Relaxed structures: amorphous Hf60La30Si10 oxide

A learned potential made each cell by melting and quenching, and DFT then relaxed it at 0 K.

A cell of the glass, with its volume free (Hf21La10O63Si3), relaxed in r2SCAN+rVV10:
97
Lattice="10.9883 0 0 0 10.9883 0 0 0 10.9883" pbc="T T T"
O 3.695 0.485 0.074
O 6.448 7.967 0.08
O 1.015 8.337 0.121
O 1.284 3.773 0.305
O 9.351 9.939 0.267
O 8.873 1.623 0.492
La 7.057 3.355 0.715
Hf 10.277 8.032 1.06
La 2.876 9.131 1.054
O 0.663 1.341 1.396
O 3.096 2.554 1.393
O 10.178 6.012 1.449
O 3.548 6.27 1.514
Si 3.904 1.155 1.571
Hf 9.805 0.411 1.835
O 5.498 1.404 1.782
O 6.6 5.526 2.015
Hf 6.555 7.476 2.116
O 8.465 8.063 2.22
Hf 1.267 3.155 2.301
O 4.901 8.718 2.301
O 10.782 9.727 2.372
O 3.191 0.096 2.577
O 1.53 5.145 2.803
O 8.076 10.84 2.76
O 10.365 3.595 2.898
Si 3.041 5.784 2.982
O 7.469 2.823 3.075
O 0.281 7.58 3.317
Hf 6.554 0.921 3.495
Hf 10.469 5.645 3.461
O 3.922 4.608 3.698
O 10.197 1.052 3.84
Hf 9.49 8.898 3.843
O 2.985 7.13 3.904
O 2.008 2.562 4.059
O 6.129 7.329 4.149
Hf 9.079 2.707 4.326
Hf 4.476 8.666 4.288
La 1.506 0.278 4.387
La 6.348 4.935 4.426
O 9.217 7.056 4.619
O 5.495 10.446 4.589
O 5.151 2.122 4.682
O 8.957 4.684 4.784
O 2.649 9.338 4.922
O 8.102 9.448 5.112
O 7.57 1.405 5.218
Hf 1.267 7.835 5.186
O 10.923 9.456 5.248
Hf 3.537 3.149 5.305
O 0.521 5.742 5.255
O 3.297 1.104 6.123
O 4.836 4.455 6.14
Hf 5.39 0.697 6.334
O 9.707 2.48 6.259
O 4.97 8.333 6.291
La 9.235 0.131 6.388
Hf 9.411 6.147 6.391
Hf 6.974 8.675 6.54
O 2.73 6.93 6.593
O 1.973 3.719 6.744
O 0.779 0.827 6.874
O 7.482 5.685 6.913
O 0.164 7.343 7.035
O 6.927 10.528 7.141
Hf 1.407 5.639 7.284
Hf 0.294 2.747 7.373
O 8.629 7.903 7.434
O 5.455 2.173 7.646
O 10.463 4.767 7.639
Hf 2.48 0.197 7.906
O 2.281 9.163 7.912
Hf 3.918 7.896 7.962
La 5.987 4.296 8.112
O 4.482 10.841 8.105
O 6.058 8.394 8.555
O 9.388 10.788 8.643
O 4.462 6.104 8.795
La 0.035 8.966 8.931
O 2.956 1.939 9.023
O 1.536 5.743 9.25
O 0.13 2.544 9.319
La 7.718 6.811 9.374
Hf 5.044 1.338 9.52
O 1.277 10.963 9.625
O 7.002 1.829 9.705
O 8.025 4.684 10.032
Hf 8.22 0.266 10.127
O 4.075 8.712 10.055
Si 5.672 8.98 10.05
O 9.743 7.328 10.163
O 5.021 3.352 10.259
La 10.489 4.845 10.28
O 6.236 10.479 10.266
Hf 1.578 1.727 10.519
La 3.331 4.968 10.619

A cell of the glass, with its volume free (Hf21La12O66Si3), relaxed in r2SCAN+rVV10:
102
Lattice="11.2126 0 0 0 11.2126 0 0 0 11.2126" pbc="T T T"
O 4.069 0.084 0.02
Hf 0.66 2.506 0.233
O 7.299 3.769 0.196
Hf 4.03 4.406 0.324
O 1.298 7.064 0.395
O 1.356 9.84 0.562
Si 8.823 3.993 0.688
O 9.094 5.573 0.758
La 6.944 6.797 0.8
La 3.414 8.845 0.809
Hf 7.085 10.827 0.896
O 4.319 6.08 1.472
O 0.53 3.908 1.647
Hf 3.813 1.14 1.656
O 5.771 9.299 1.749
O 5.918 1.044 1.816
O 1.743 1.475 1.761
O 4.061 3.178 2.017
La 11.093 6.192 1.991
O 8.7 10.658 2.024
La 0.015 10.865 2.145
O 8.757 3.435 2.289
O 8.259 6.846 2.988
O 3.352 8.209 3.029
La 6.389 2.846 3.075
O 3.848 11.065 3.131
O 10.977 8.162 3.313
O 5.936 5.07 3.421
O 1.927 5.902 3.364
O 10.513 1.712 3.542
Hf 4.053 6.197 3.521
Si 9.651 3.094 3.615
O 1.533 10.092 3.592
La 1.69 3.406 3.659
Hf 5.081 9.451 3.716
La 8.688 9.066 3.757
O 5.642 7.489 4.062
O 10.541 4.3 4.192
Hf 1.596 8.118 4.264
O 6.765 10.229 4.431
Hf 7.194 6.231 4.494
O 8.513 2.552 4.701
O 3.147 1.919 4.931
O 3.635 4.606 4.965
Hf 2.555 11.142 5.002
O 3.306 7.2 5.241
O 5.821 2.734 5.316
O 4.281 10.005 5.516
O 9.62 10.262 5.516
O 0.694 0.847 5.572
Hf 9.879 1.025 5.567
O 0.646 6.679 5.822
O 7.704 7.774 5.772
O 7.913 4.928 5.935
O 1.548 9.244 5.942
Hf 4.091 3.082 6.322
Hf 2.412 5.813 6.288
Hf 7.387 2.959 6.598
O 1.557 3.857 6.626
O 8.061 1.044 6.821
La 10.452 4.812 6.763
La 6.675 10.273 6.782
O 2.641 0.164 6.988
O 10.37 2.337 6.986
La 10.721 8.749 7.078
Hf 1.12 1.32 7.582
O 3.806 4.755 7.634
O 9.583 6.755 7.555
Hf 7.607 6.97 7.686
La 3.368 9.3 7.661
O 5.716 2.735 7.809
O 2.849 6.993 7.847
O 5.632 7.891 7.819
O 3.062 2.325 8.066
O 6.392 5.401 8.145
O 10.949 11.15 8.215
O 8.17 9.086 8.273
O 5.06 10.984 8.403
O 8.18 3.417 8.477
O 0.767 5.492 8.703
Hf 4.633 6.391 8.758
Hf 2.095 3.964 8.878
O 1.165 8.757 8.878
O 0.579 2.62 9.23
La 9.279 1.46 9.292
O 2.136 0.282 9.432
Hf 4.06 1.064 9.428
Hf 6.459 3.807 9.476
Hf 1.699 6.993 9.715
O 8.019 7.077 9.775
Si 8.488 8.67 9.846
O 3.051 5.409 10.018
O 3.705 7.891 9.97
Hf 0.55 10.351 10.043
O 9.995 9.165 10.129
O 4.905 2.806 10.385
O 7.551 0.641 10.505
O 5.536 5.432 10.467
O 2.454 3.196 10.843
O 10.914 0.684 11.128
O 9.874 3.117 11.072
O 7.491 9.058 11.075

A cell of the glass, with its volume free (Hf21La10O63Si3), relaxed in r2SCAN+rVV10:
97
Lattice="10.9011 0 0 0 10.9011 0 0 0 10.9011" pbc="T T T"
O 8.552 1.598 0.177
O 0.22 3.443 0.259
O 5.109 3.311 0.388
O 6.021 5.923 0.443
O 9.182 7.628 0.845
O 2.21 6.502 0.983
O 2.522 1.607 1.14
Hf 0.32 7.567 1.055
O 7.556 3.634 1.334
La 8.606 10.276 1.301
Hf 1.53 10.587 1.26
La 4.83 1.176 1.42
Hf 9.683 2.726 1.399
Hf 8.01 6.012 1.371
O 3.502 9.992 1.399
O 6.234 10.297 1.558
Hf 5.029 8.704 1.651
O 10.875 1.157 1.82
Hf 5.109 4.584 1.924
O 10.841 9.398 1.973
O 6.979 7.936 2.248
O 9.471 4.834 2.291
O 3.202 4.071 2.376
O 4.359 6.409 2.752
O 6.722 5.467 2.984
Hf 2.38 5.803 2.964
O 0.665 6.981 2.975
O 5.625 3.04 3.241
La 1.831 2.299 3.336
O 8.988 2.263 3.3
O 1.887 10.546 3.399
Hf 7.572 3.722 3.53
O 8.994 7.193 3.586
O 3.916 1.114 3.661
Si 7.729 8.164 3.683
O 0.951 4.467 3.808
O 4.479 8.717 3.772
Hf 10.256 5.654 4.037
O 8.304 9.685 3.954
La 0.063 9.496 4.374
Hf 3.527 10.221 4.632
Hf 4.923 6.809 4.838
O 0.097 0.975 4.915
O 8.728 4.724 4.915
O 2.874 6.339 4.911
O 6.736 7.927 4.978
O 5.861 0.052 5.086
Hf 5.072 2.025 5.135
O 7.203 2.615 5.228
Hf 9.184 1.731 5.31
O 3.281 3.044 5.547
O 0.094 6.994 5.567
O 2.059 9.141 5.644
O 5.533 5.186 5.852
Hf 7.156 9.805 6.032
O 3.704 0.53 6.316
O 8.433 0.351 6.547
O 9.921 2.884 6.633
Hf 2.137 7.317 6.588
O 4.268 7.637 6.626
O 8.9 8.556 6.561
La 1.475 1.767 6.761
Si 10.045 7.455 6.82
La 7.511 4.34 6.941
O 5.494 2.423 7.142
O 9.343 6.149 7.509
La 3.887 4.246 7.578
O 1.838 5.621 7.714
O 5.983 9.836 7.715
O 0.516 10.814 7.67
O 0.278 8.113 7.803
Hf 4.79 0.812 8.187
O 2.64 7.947 8.574
Hf 4.711 8.411 8.632
O 3.229 2.043 8.708
O 0.52 2.482 8.747
La 9.483 0.901 8.759
O 8.361 3.075 8.835
O 6.556 7.125 8.835
O 3.55 10.194 8.846
Hf 1.551 9.714 8.947
O 6.099 4.475 9.036
La 10.385 4.515 9.026
O 4.291 6.235 9.27
La 8.796 7.722 9.404
Si 5.842 5.941 9.714
O 5.997 1.295 9.771
Hf 2.251 6.28 9.845
O 2.444 4.337 9.875
O 9.068 9.891 9.999
O 0.224 6.524 10.128
O 1.188 0.396 10.221
Hf 1.86 2.446 10.271
Hf 6.966 2.971 10.318
O 8.432 5.48 10.372
O 4.987 8.405 10.599
O 1.354 8.878 10.824
